Relaxed structures: LuIn2Bi2As

Hydrostatic pressure was applied to LuIn2Bi2As. The atoms and the lattice relaxed at each pressure.

LuIn2Bi2As (P-6m2), unstable to distortion according to a learned potential, relaxed in LDA (VASP):
{"group": "P-6m2", "cell": {"a": 4.686, "c": 10.946}, "sites": [["As", "1d", "1/3", "2/3", 0.5], ["Bi", "2g", 0, 0, 0.1718], ["In", "2h", "1/3", "2/3", 0.2574], ["Lu", "1b", 0, 0, 0.5]]}

LuIn2Bi2As (P-6m2), unstable to distortion according to a learned potential, relaxed in SCAN (VASP):
{"group": "P-6m2", "cell": {"a": 4.733, "c": 11.12}, "sites": [["As", "1d", "1/3", "2/3", 0.5], ["Bi", "2g", 0, 0, 0.1713], ["In", "2h", "1/3", "2/3", 0.2572], ["Lu", "1b", 0, 0, 0.5]]}

LuIn2Bi2As (P-6m2), at 0.5 GPa, relaxed in LDA (VASP):
{"group": "P-6m2", "cell": {"a": 4.671, "c": 10.847}, "sites": [["As", "1d", "1/3", "2/3", 0.5], ["Bi", "2g", 0, 0, 0.1694], ["In", "2h", "1/3", "2/3", 0.2559], ["Lu", "1b", 0, 0, 0.5]]}

LuIn2Bi2As (P-6m2), at 1 GPa, relaxed in LDA (VASP):
{"group": "P-6m2", "cell": {"a": 4.655, "c": 10.768}, "sites": [["As", "1d", "1/3", "2/3", 0.5], ["Bi", "2g", 0, 0, 0.1676], ["In", "2h", "1/3", "2/3", 0.2548], ["Lu", "1b", 0, 0, 0.5]]}

LuIn2Bi2As (P-6m2), at 1.5 GPa, relaxed in LDA (VASP):
{"group": "P-6m2", "cell": {"a": 4.641, "c": 10.703}, "sites": [["As", "1d", "1/3", "2/3", 0.5], ["Bi", "2g", 0, 0, 0.1662], ["In", "2h", "1/3", "2/3", 0.254], ["Lu", "1b", 0, 0, 0.5]]}

LuIn2Bi2As (P-6m2), at 1.5 GPa, relaxed in SCAN (VASP):
{"group": "P-6m2", "cell": {"a": 4.693, "c": 10.787}, "sites": [["As", "1d", "1/3", "2/3", 0.5], ["Bi", "2g", 0, 0, 0.1643], ["In", "2h", "1/3", "2/3", 0.2516], ["Lu", "1b", 0, 0, 0.5]]}
